Relaxed structures: Fm-3m LuN(100) on R-3c Al2O3(0001)

5 cells of LuN(100) on 3 of Al2O3(0001), with [001] along [1-210]; the film is strained by +4.7% and +0.7% in the plane and −0.7% along its normal. The learned potential PET-MAD placed the film on the substrate, for up to three pairs of terminations. DFT then relaxed up to 6 Å on each side of the interface, with the rest of the substrate held and the rest of the film rigid, and the same atoms of each slab alone.

The interface (48 Al, 50 Lu, 50 N and 72 O atoms), relaxed in r2SCAN+rVV10:
220
Lattice="4.7491 0 0 -2.3745 12.3384 0 0 0 51.84" pbc="T T F"
Al 0.001 2.742 6.509
Al 2.375 6.855 6.509
Al 0.001 10.968 6.509
O 3.249 0.062 6.701
O 0.804 1.268 6.701
O 3.071 2.781 6.701
O 0.875 4.175 6.701
O 3.178 5.381 6.701
O 0.697 6.894 6.701
O -1.5 8.288 6.701
O 0.804 9.494 6.701
O -1.678 11.007 6.701
Al 2.375 1.37 7.584
Al 0 5.483 7.584
Al 2.375 9.595 7.584
Al 0 0 7.847
Al 2.375 4.112 7.847
Al 0 8.225 7.847
O 1.637 0.089 8.848
O 3.853 1.371 8.849
O 1.634 2.649 8.847
O -0.737 4.202 8.848
O 1.478 5.484 8.849
O -0.74 6.762 8.847
O 1.637 8.314 8.848
O -0.896 9.596 8.849
O 1.634 10.875 8.847
Al 0 2.741 9.723
Al 2.375 6.854 9.723
Al 0 10.967 9.723
Al 2.374 1.371 10.18
Al 0 5.484 10.18
Al 2.374 9.597 10.18
O 0.727 1.482 11.025
O 3.295 2.742 11.025
O 0.727 4.001 11.025
O 3.102 5.595 11.025
O 0.92 6.855 11.025
O 3.102 8.114 11.025
O 0.727 9.708 11.025
O -1.454 10.967 11.025
O 0.727 12.227 11.025
Al 0 0 11.863
Al 2.375 4.113 11.863
Al 0 8.226 11.863
Al 0 2.742 12.346
Al 2.374 6.855 12.346
Al 0 10.967 12.346
O 1.454 0 13.184
O 4.022 1.26 13.184
O 1.647 2.853 13.184
O 3.829 4.113 13.184
O 1.647 5.372 13.184
O -0.727 6.966 13.184
O 1.454 8.226 13.184
O -0.727 9.485 13.184
O 1.647 11.079 13.184
Al 2.374 1.371 14.022
Al 0 5.484 14.022
Al 2.374 9.597 14.022
Al 0 0 14.505
Al 2.375 4.113 14.505
Al 0 8.226 14.505
O 3.102 0.111 15.343
O 0.92 1.371 15.343
O 3.102 2.631 15.343
O 0.727 4.224 15.343
O 3.295 5.484 15.343
O 0.727 6.743 15.343
O 3.102 8.337 15.343
O 0.92 9.597 15.343
O -1.647 10.856 15.343
Al 0 2.742 16.181
Al 2.374 6.855 16.181
Al 0 10.967 16.181
Al 2.374 1.371 16.663
Al 0 5.484 16.663
Al 2.374 9.597 16.663
O 4.022 1.482 17.501
O 1.454 2.742 17.501
O -0.727 4.001 17.501
O 1.647 5.595 17.501
O -0.92 6.855 17.501
O 1.647 8.114 17.501
O -0.727 9.708 17.501
O 1.454 10.967 17.501
O -0.727 12.227 17.501
Al 4.742 0.001 18.322
Al 2.353 4.082 18.39
Al 0.024 8.261 18.399
Al 2.394 6.849 18.68
Al -0.007 2.749 18.839
Al -0.014 10.97 18.844
O 3.266 0.003 19.633
O 0.733 1.277 19.627
O 3.093 2.881 19.688
O 0.914 4.116 19.699
O 0.879 6.931 19.738
O -1.486 8.171 19.743
O 0.723 9.489 19.698
O -1.671 11.035 19.678
O 3.119 5.475 19.763
Al 2.341 1.365 20.627
Al 0.048 5.42 20.788
Al 2.397 9.673 20.817
Al 4.711 0.015 20.872
Al 2.407 4.058 21.081
Al 0.04 8.293 21.056
Al 2.405 6.851 21.155
O 1.503 0.148 21.734
O 3.807 1.287 21.727
O 1.566 5.471 21.834
O -0.714 6.815 21.761
O 1.654 8.292 21.818
O 1.676 2.662 21.912
O -0.712 4.111 21.921
O -0.767 9.643 21.929
O 1.678 11 21.91
Al -0.002 2.533 22.428
Al -0.002 11.191 22.437
N -0.053 2.282 24.26
Lu 2.302 2.276 24.294
Lu 2.297 11.427 24.323
N -0.051 11.45 24.27
Lu -0.108 4.657 24.387
Lu 2.254 6.878 24.393
N 2.308 4.475 24.53
Lu -0.114 9.099 24.462
N -0.048 6.88 24.573
N 2.298 9.251 24.566
N 2.291 1.911 26.568
Lu -0.076 1.958 26.601
Lu -0.077 11.787 26.617
N 2.29 11.821 26.577
N -0.089 4.426 26.715
Lu 2.287 4.454 26.723
N 2.289 6.861 26.725
N -0.093 9.313 26.731
Lu 2.284 9.264 26.748
Lu -0.091 6.847 26.767
N -0.086 1.928 29.021
Lu 2.289 1.928 29.021
Lu -0.086 4.396 29.021
N 2.289 4.396 29.021
N -0.086 6.864 29.021
Lu 2.289 6.864 29.021
Lu -0.086 9.332 29.021
N 2.289 9.332 29.021
N -0.086 11.799 29.021
Lu 2.289 11.799 29.021
Lu -0.086 1.928 31.363
N 2.289 1.928 31.363
N -0.086 4.396 31.363
Lu 2.289 4.396 31.363
Lu -0.086 6.864 31.363
N 2.289 6.864 31.363
N -0.086 9.332 31.363
Lu 2.289 9.332 31.363
Lu -0.086 11.799 31.363
N 2.289 11.799 31.363
N -0.086 1.928 33.705
Lu 2.289 1.928 33.705
Lu -0.086 4.396 33.705
N 2.289 4.396 33.705
N -0.086 6.864 33.705
Lu 2.289 6.864 33.705
Lu -0.086 9.332 33.705
N 2.289 9.332 33.705
N -0.086 11.799 33.705
Lu 2.289 11.799 33.705
Lu -0.086 1.928 36.047
N 2.289 1.928 36.047
N -0.086 4.396 36.047
Lu 2.289 4.396 36.047
Lu -0.086 6.864 36.047
N 2.289 6.864 36.047
N -0.086 9.332 36.047
Lu 2.289 9.332 36.047
Lu -0.086 11.799 36.047
N 2.289 11.799 36.047
N -0.086 1.928 38.389
Lu 2.289 1.928 38.389
Lu -0.086 4.396 38.389
N 2.289 4.396 38.389
N -0.086 6.864 38.389
Lu 2.289 6.864 38.389
Lu -0.086 9.332 38.389
N 2.289 9.332 38.389
N -0.086 11.799 38.389
Lu 2.289 11.799 38.389
Lu -0.086 1.928 40.731
N 2.289 1.928 40.731
N -0.086 4.396 40.731
Lu 2.289 4.396 40.731
Lu -0.086 6.864 40.731
N 2.289 6.864 40.731
N -0.086 9.332 40.731
Lu 2.289 9.332 40.731
Lu -0.086 11.799 40.731
N 2.289 11.799 40.731
N -0.085 1.932 43.077
Lu 2.287 1.925 43.056
Lu -0.087 4.393 43.056
N 2.29 4.4 43.077
N -0.085 6.868 43.077
Lu 2.287 6.861 43.056
Lu -0.087 9.328 43.056
N 2.29 9.335 43.077
N -0.085 11.803 43.077
Lu 2.287 11.796 43.056
Lu -0.086 1.926 45.331
N 2.289 1.932 45.338
N -0.085 4.399 45.338
Lu 2.289 4.394 45.331
Lu -0.086 6.862 45.331
N 2.289 6.867 45.338
N -0.085 9.335 45.338
Lu 2.289 9.329 45.331
Lu -0.086 11.797 45.331
N 2.289 11.802 45.338

The strained slab of Fm-3m LuN(100) alone (50 Lu and 50 N atoms), relaxed in r2SCAN+rVV10:
100
Lattice="4.7491 0 0 -2.3745 12.3384 0 0 0 34.56" pbc="T T F"
N -0.08 1.933 6.85
Lu 2.294 1.922 6.831
Lu -0.08 4.39 6.831
N 2.295 4.401 6.85
N -0.08 6.868 6.85
Lu 2.294 6.858 6.831
Lu -0.08 9.326 6.831
N 2.295 9.336 6.85
N -0.08 11.803 6.85
Lu 2.294 11.793 6.831
Lu -0.081 1.922 9.095
N 2.295 1.929 9.086
N -0.08 4.397 9.086
Lu 2.294 4.389 9.095
Lu -0.081 6.857 9.094
N 2.295 6.865 9.086
N -0.08 9.332 9.086
Lu 2.294 9.325 9.095
Lu -0.081 11.792 9.095
N 2.295 11.8 9.086
N -0.08 1.926 11.424
Lu 2.294 1.926 11.424
Lu -0.08 4.394 11.424
N 2.294 4.394 11.424
N -0.08 6.861 11.424
Lu 2.294 6.861 11.424
Lu -0.08 9.329 11.424
N 2.294 9.329 11.424
N -0.08 11.796 11.424
Lu 2.294 11.796 11.424
Lu -0.08 1.926 13.766
N 2.294 1.926 13.766
N -0.08 4.394 13.766
Lu 2.294 4.394 13.766
Lu -0.08 6.861 13.766
N 2.294 6.861 13.766
N -0.08 9.329 13.766
Lu 2.294 9.329 13.766
Lu -0.08 11.796 13.766
N 2.294 11.796 13.766
N -0.08 1.926 16.108
Lu 2.294 1.926 16.108
Lu -0.08 4.394 16.108
N 2.294 4.394 16.108
N -0.08 6.861 16.108
Lu 2.294 6.861 16.108
Lu -0.08 9.329 16.108
N 2.294 9.329 16.108
N -0.08 11.796 16.108
Lu 2.294 11.796 16.108
Lu -0.08 1.926 18.45
N 2.294 1.926 18.45
N -0.08 4.394 18.45
Lu 2.294 4.394 18.45
Lu -0.08 6.861 18.45
N 2.294 6.861 18.45
N -0.08 9.329 18.45
Lu 2.294 9.329 18.45
Lu -0.08 11.796 18.45
N 2.294 11.796 18.45
N -0.08 1.926 20.792
Lu 2.294 1.926 20.792
Lu -0.08 4.394 20.792
N 2.294 4.394 20.792
N -0.08 6.861 20.792
Lu 2.294 6.861 20.792
Lu -0.08 9.329 20.792
N 2.294 9.329 20.792
N -0.08 11.796 20.792
Lu 2.294 11.796 20.792
Lu -0.08 1.926 23.134
N 2.294 1.926 23.134
N -0.08 4.394 23.134
Lu 2.294 4.394 23.134
Lu -0.08 6.861 23.134
N 2.294 6.861 23.134
N -0.08 9.329 23.134
Lu 2.294 9.329 23.134
Lu -0.08 11.796 23.134
N 2.294 11.796 23.134
N -0.079 1.93 25.48
Lu 2.293 1.922 25.459
Lu -0.082 4.39 25.459
N 2.295 4.397 25.48
N -0.079 6.865 25.48
Lu 2.293 6.858 25.459
Lu -0.082 9.325 25.459
N 2.295 9.333 25.48
N -0.079 11.8 25.48
Lu 2.293 11.793 25.459
Lu -0.08 1.923 27.734
N 2.295 1.929 27.741
N -0.08 4.396 27.741
Lu 2.294 4.391 27.734
Lu -0.08 6.859 27.734
N 2.295 6.864 27.741
N -0.08 9.332 27.741
Lu 2.294 9.327 27.734
Lu -0.08 11.794 27.734
N 2.295 11.8 27.741
